Relaxed structures: Im-3m Li(110) on Pm-3m YB6(110)

8 cells of Li(110) on 3 of YB6(110), with [001] along [1-11]; the film is strained by +1.9% and +1.9% in the plane and −1.4% along its normal. The learned potential PET-MAD placed the film on the substrate, for up to three pairs of terminations. DFT then relaxed up to 6 Å on each side of the interface, with the rest of the substrate held and the rest of the film rigid, and the same atoms of each slab alone.

The interface (72 B, 40 Li and 12 Y atoms), relaxed in r2SCAN+rVV10:
124
Lattice="4.0859 5.7783 0 -8.1717 5.7783 0 0 0 33.6" pbc="T T F"
B -3.335 2.884 6.64
B -0.773 2.886 6.644
B 0.751 2.884 6.64
B -4.859 8.664 6.644
B -3.335 8.662 6.64
B -0.773 8.664 6.644
Y -0.014 0.011 6.902
Y -4.1 5.79 6.902
Y -0.014 5.79 6.902
B -2.054 1.973 7.182
B -2.054 3.799 7.184
B 2.032 3.799 7.184
B -6.14 7.751 7.182
B -2.054 7.751 7.182
B -2.054 9.577 7.184
B -6.138 4.886 8.443
B -2.052 4.886 8.443
B 2.033 4.886 8.443
B -6.137 6.666 8.443
B -2.051 6.666 8.443
B 2.034 6.667 8.443
Y -4.058 2.878 9.273
Y 0.027 2.878 9.273
Y -4.058 8.656 9.273
B -7.363 5.778 9.358
B -4.91 5.777 9.357
B -3.277 5.778 9.358
B -0.824 5.777 9.357
B 0.809 5.778 9.358
B 3.262 5.777 9.357
B -6.133 4.901 10.19
B -2.048 4.901 10.19
B 2.038 4.901 10.19
B -6.135 6.654 10.191
B -2.049 6.654 10.191
B 2.037 6.654 10.191
B -2.043 2.019 11.337
B -2.043 3.759 11.337
B 2.043 3.76 11.337
B -6.129 7.797 11.337
B -2.043 7.797 11.337
B -2.043 9.538 11.337
Y -4.121 5.785 12.133
Y 0.025 5.763 12.113
B -3.273 2.898 12.209
B -0.816 2.89 12.212
B 0.81 2.884 12.2
Y -8.157 5.767 12.163
B -4.899 8.67 12.206
B -3.272 8.664 12.211
B -0.814 8.667 12.211
B -2.053 2.019 13.075
B -2.043 3.762 13.096
B 2.029 3.753 13.07
B -6.127 7.799 13.07
B -2.038 7.796 13.093
B -2.048 9.539 13.076
B -6.134 4.92 14.222
B 2.013 4.896 14.223
B 2.01 6.632 14.216
B -6.13 6.662 14.229
B -2.041 4.902 14.284
B -2.043 6.657 14.284
B 3.265 5.773 15.034
Y 0.022 2.894 15.052
B -7.359 5.792 15.065
B -4.921 5.782 15.084
B -3.286 5.779 15.107
B 0.81 5.768 15.135
Y 0.001 8.619 15.08
Y -4.125 8.674 15.069
B -0.83 5.776 15.169
B -6.151 4.912 15.99
B 2.077 4.866 15.972
B 2.074 6.65 15.964
B -6.142 6.671 16.007
B -2.08 4.903 16.054
B -2.08 6.665 16.051
B -1.997 2.101 17.035
B -2.053 3.641 17.132
B 2.087 3.647 17.082
B -2.067 7.929 17.125
B -2.041 9.476 17.081
Li -4.273 5.797 17.228
Li 3.979 5.8 17.161
B -6.067 7.857 17.162
Li 1.109 5.738 17.759
Li 0.015 2.903 18.017
Li -1.665 5.794 18.084
Li 0.019 8.6 18.054
Li -4.064 8.751 18.06
Li -6.29 6.033 19.018
Li -1.875 2.123 19.528
Li -6.143 8.608 19.464
Li -1.985 9.241 19.552
Li 3.05 5.255 19.926
Li -3.135 4.452 20.13
Li -3.637 7.061 20.145
Li -0.074 4.519 20.276
Li -0.521 7.083 20.33
Li -3.897 2.951 22.414
Li -0.832 2.951 22.414
Li -7.982 5.84 22.414
Li -4.918 5.84 22.414
Li -1.854 5.84 22.414
Li 1.211 5.84 22.414
Li -5.939 8.73 22.414
Li -2.875 8.73 22.414
Li -1.849 1.509 24.806
Li -5.935 4.398 24.806
Li -2.87 4.398 24.806
Li 0.194 4.398 24.806
Li -6.956 7.287 24.806
Li -3.892 7.287 24.806
Li -0.827 7.287 24.806
Li -4.913 10.176 24.806
Li -3.905 2.966 27.147
Li -0.84 2.966 27.147
Li -7.99 5.855 27.147
Li -4.926 5.855 27.147
Li -1.862 5.855 27.147
Li 1.203 5.855 27.147
Li -5.947 8.744 27.147
Li -2.883 8.744 27.147

The slab of Pm-3m YB6(110) alone (72 B and 12 Y atoms), relaxed in r2SCAN+rVV10:
84
Lattice="4.0859 5.7783 0 -8.1717 5.7783 0 0 0 24" pbc="T T F"
B -3.335 2.884 6.881
B -0.773 2.886 6.884
B 0.751 2.884 6.881
B -4.859 8.664 6.884
B -3.335 8.662 6.881
B -0.773 8.664 6.884
Y -0.014 0.011 7.143
Y -4.1 5.79 7.143
Y -0.014 5.79 7.143
B -2.054 1.973 7.422
B -2.054 3.799 7.424
B 2.032 3.799 7.424
B -6.14 7.751 7.422
B -2.054 7.751 7.422
B -2.054 9.577 7.424
B -6.138 4.886 8.683
B -2.052 4.886 8.683
B 2.033 4.886 8.683
B -6.137 6.666 8.683
B -2.051 6.666 8.683
B 2.034 6.667 8.683
Y -4.058 2.878 9.513
Y 0.027 2.878 9.513
Y -4.058 8.656 9.513
B -7.363 5.778 9.598
B -4.91 5.777 9.597
B -3.277 5.778 9.598
B -0.824 5.777 9.597
B 0.809 5.778 9.598
B 3.262 5.777 9.597
B -6.133 4.901 10.43
B -2.048 4.901 10.43
B 2.038 4.901 10.43
B -6.135 6.654 10.431
B -2.049 6.654 10.431
B 2.037 6.654 10.431
B -2.043 2.019 11.577
B -2.043 3.759 11.577
B 2.043 3.76 11.577
B -6.129 7.797 11.577
B -2.043 7.797 11.577
B -2.043 9.538 11.577
B -3.27 2.889 12.446
B -0.815 2.889 12.443
B 0.815 2.889 12.446
Y -4.09 5.78 12.438
Y -0.004 5.78 12.438
Y 4.082 5.78 12.438
B -4.901 8.667 12.443
B -3.27 8.667 12.446
B -0.815 8.667 12.443
B -2.04 2.022 13.32
B -2.044 3.756 13.319
B 2.042 3.756 13.319
B -6.126 7.801 13.32
B -2.04 7.801 13.32
B -2.044 9.535 13.319
B -6.127 4.908 14.481
B -2.041 4.908 14.481
B 2.045 4.908 14.481
B -6.127 6.649 14.482
B -2.041 6.649 14.482
B 2.045 6.649 14.482
B -7.353 5.778 15.346
B -4.899 5.778 15.345
B -3.267 5.778 15.346
B -0.814 5.778 15.345
B 0.818 5.778 15.346
B 3.272 5.778 15.345
Y -4.083 2.891 15.552
Y 0.003 2.891 15.552
Y -4.083 8.669 15.552
B -6.126 4.918 16.251
B -2.04 4.918 16.251
B 2.046 4.918 16.251
B -6.127 6.637 16.251
B -2.041 6.637 16.251
B 2.045 6.637 16.251
B -2.039 2.147 17.169
B -2.04 3.63 17.169
B 2.046 3.63 17.169
B -6.125 7.925 17.169
B -2.039 7.925 17.169
B -2.04 9.408 17.169

The strained slab of Im-3m Li(110) alone (40 Li atoms), relaxed in r2SCAN+rVV10:
40
Lattice="4.0859 5.7783 0 -8.1717 5.7783 0 0 0 23.04" pbc="T T F"
Li -3.969 2.859 6.79
Li -0.904 2.859 6.79
Li -8.055 5.748 6.79
Li -4.99 5.748 6.79
Li -1.926 5.748 6.79
Li 1.139 5.748 6.79
Li -6.012 8.637 6.79
Li -2.947 8.637 6.79
Li -1.914 1.402 9.129
Li -6 4.291 9.129
Li -2.936 4.291 9.129
Li 0.129 4.291 9.129
Li -7.022 7.18 9.129
Li -3.957 7.18 9.129
Li -0.893 7.18 9.129
Li -4.979 10.07 9.129
Li -3.96 2.843 11.517
Li -0.895 2.843 11.517
Li -8.046 5.732 11.517
Li -4.981 5.732 11.517
Li -1.917 5.732 11.517
Li 1.148 5.732 11.517
Li -6.003 8.621 11.517
Li -2.938 8.621 11.517
Li -1.912 1.4 13.91
Li -5.998 4.289 13.91
Li -2.933 4.289 13.91
Li 0.131 4.289 13.91
Li -7.019 7.178 13.91
Li -3.955 7.178 13.91
Li -0.89 7.178 13.91
Li -4.976 10.068 13.91
Li -3.968 2.857 16.25
Li -0.903 2.857 16.25
Li -8.054 5.746 16.25
Li -4.989 5.746 16.25
Li -1.925 5.746 16.25
Li 1.14 5.746 16.25
Li -6.011 8.636 16.25
Li -2.946 8.635 16.25

The interface (72 B, 40 Li and 12 Y atoms), relaxed in r2SCAN+rVV10:
124
Lattice="4.0859 5.7783 0 -8.1717 5.7783 0 0 0 35.84" pbc="T T F"
B -2.044 2.157 7.122
B -2.05 3.622 7.117
B 2.035 3.622 7.117
B -6.13 7.935 7.122
B -2.044 7.935 7.122
B -2.05 9.401 7.117
B -6.131 4.934 8.002
B -2.046 4.934 8.002
B 2.04 4.934 8.002
B -6.129 6.623 8.005
B -2.043 6.623 8.005
B 2.043 6.623 8.005
Y -4.096 2.901 8.714
Y -0.011 2.901 8.714
Y -4.096 8.68 8.714
B -7.354 5.777 8.919
B -4.904 5.778 8.918
B -3.269 5.777 8.919
B -0.818 5.778 8.918
B 0.817 5.777 8.919
B 3.268 5.778 8.918
B -6.128 4.916 9.787
B -2.042 4.916 9.787
B 2.044 4.916 9.787
B -6.129 6.638 9.786
B -2.044 6.638 9.786
B 2.042 6.638 9.786
B -2.043 2.021 10.924
B -2.043 3.756 10.927
B 2.043 3.756 10.927
B -6.128 7.8 10.924
B -2.043 7.8 10.924
B -2.043 9.534 10.927
Y 0.003 0.021 11.602
Y -4.083 5.799 11.602
Y 0.003 5.799 11.602
B -3.271 2.89 11.791
B -0.815 2.89 11.793
B 0.815 2.89 11.791
B -4.901 8.668 11.793
B -3.271 8.668 11.791
B -0.815 8.668 11.793
B -2.041 2.016 12.668
B -2.038 3.762 12.662
B 2.04 3.76 12.671
B -6.126 7.799 12.655
B -2.043 7.796 12.663
B -2.046 9.531 12.655
B -6.133 4.908 13.783
B -2.023 4.919 13.804
B 2.037 4.903 13.839
B -6.122 6.634 13.779
B 2.049 6.647 13.827
B -2.035 6.653 13.817
B -7.35 5.779 14.649
B -4.895 5.761 14.638
Y -4.084 2.901 14.655
Y -0.017 2.93 14.726
B -3.26 5.766 14.663
B -0.811 5.798 14.685
B 0.825 5.79 14.7
B 3.271 5.779 14.68
Y -4.062 8.651 14.754
B -6.134 4.874 15.531
B -6.107 6.671 15.519
B -2.027 4.872 15.558
B 2.049 4.894 15.611
B -2.052 6.675 15.584
B 2.059 6.684 15.595
B -6.102 7.732 16.811
B -2.049 9.592 16.836
B -2.022 1.968 16.924
B -2.012 3.808 16.864
B 2.045 3.807 16.923
B -2.051 7.75 16.904
Y 0.044 0.072 17.136
Y -4.094 5.662 17.126
Y -0.015 5.876 17.172
B 0.776 2.828 17.342
B -0.75 8.694 17.334
B -3.317 2.922 17.366
B -0.737 2.891 17.433
B -4.835 8.623 17.369
B -3.324 8.704 17.422
Li -5.901 4.179 19.121
Li -6.101 7.325 19.135
Li -2.154 4.195 19.164
Li -1.348 1.565 19.333
Li -2.767 7.361 19.262
Li 0.814 3.984 19.352
Li -4.532 9.708 19.437
Li -0.034 7.843 19.514
Li -4.189 5.59 21.282
Li -7.312 5.768 21.417
Li -1.076 5.758 21.446
Li 1.918 5.653 21.555
Li -0.083 2.83 21.811
Li -5.19 8.482 21.909
Li -2.12 8.655 21.901
Li -3.051 2.823 21.956
Li -1.078 1.357 24.252
Li -5.163 4.246 24.252
Li -2.099 4.246 24.252
Li 0.965 4.246 24.252
Li -6.185 7.135 24.252
Li -3.121 7.135 24.252
Li -0.056 7.135 24.252
Li -4.142 10.024 24.252
Li -3.116 2.803 26.644
Li -0.051 2.803 26.644
Li -7.202 5.692 26.644
Li -4.137 5.692 26.644
Li -1.073 5.692 26.644
Li 1.992 5.692 26.644
Li -5.159 8.581 26.644
Li -2.094 8.581 26.644
Li -1.086 1.371 28.985
Li -5.171 4.26 28.985
Li -2.107 4.26 28.985
Li 0.957 4.26 28.985
Li -6.193 7.149 28.985
Li -3.129 7.149 28.985
Li -0.064 7.149 28.985
Li -4.15 10.039 28.985

The slab of Pm-3m YB6(110) alone (72 B and 12 Y atoms), relaxed in r2SCAN+rVV10:
84
Lattice="4.0859 5.7783 0 -8.1717 5.7783 0 0 0 24" pbc="T T F"
B -2.044 2.157 6.885
B -2.05 3.622 6.88
B 2.035 3.622 6.88
B -6.13 7.935 6.885
B -2.044 7.935 6.885
B -2.05 9.401 6.88
B -6.131 4.934 7.765
B -2.046 4.934 7.765
B 2.04 4.934 7.765
B -6.129 6.623 7.768
B -2.043 6.623 7.768
B 2.043 6.623 7.768
Y -4.096 2.901 8.478
Y -0.011 2.901 8.478
Y -4.096 8.68 8.478
B -7.354 5.777 8.682
B -4.904 5.778 8.682
B -3.269 5.777 8.682
B -0.818 5.778 8.682
B 0.817 5.777 8.682
B 3.268 5.778 8.682
B -6.129 6.638 9.55
B -2.044 6.638 9.55
B 2.042 6.638 9.55
B -6.128 4.916 9.55
B -2.042 4.916 9.55
B 2.044 4.916 9.55
B -2.043 2.021 10.687
B -2.043 3.756 10.69
B 2.043 3.756 10.69
B -6.128 7.8 10.687
B -2.043 7.8 10.687
B -2.043 9.534 10.69
Y 0.003 0.021 11.365
Y -4.083 5.799 11.365
Y 0.003 5.799 11.365
B -3.271 2.89 11.555
B -0.815 2.89 11.556
B 0.815 2.89 11.555
B -4.901 8.668 11.556
B -3.271 8.668 11.555
B -0.815 8.668 11.556
B -2.043 2.016 12.424
B -2.042 3.761 12.424
B 2.044 3.762 12.424
B -6.128 7.795 12.424
B -2.043 7.794 12.424
B -2.043 9.54 12.424
B -6.128 4.901 13.581
B -2.039 4.9 13.582
B 2.046 4.901 13.582
B -6.128 6.656 13.582
B -2.044 6.655 13.582
B 2.043 6.656 13.582
Y -4.079 2.902 14.446
Y 0.009 2.908 14.445
B -7.352 5.781 14.43
B -4.902 5.775 14.429
B -3.266 5.776 14.43
B -0.817 5.777 14.429
B 0.82 5.779 14.43
B 3.269 5.779 14.43
Y -4.071 8.68 14.45
B -6.131 4.878 15.33
B -2.043 4.877 15.332
B 2.043 4.88 15.332
B -6.123 6.677 15.331
B -2.041 6.676 15.331
B 2.046 6.678 15.331
B -2.042 1.966 16.631
B -2.043 3.81 16.629
B 2.042 3.811 16.626
B -6.123 7.744 16.628
B -2.044 7.745 16.627
B -2.047 9.588 16.624
Y -0.001 0.013 16.909
Y -4.086 5.774 16.909
Y -0.001 5.789 16.909
B -3.318 2.893 17.14
B -0.767 2.881 17.141
B 0.77 2.889 17.138
B -4.855 8.664 17.146
B -3.317 8.671 17.147
B -0.77 8.662 17.136
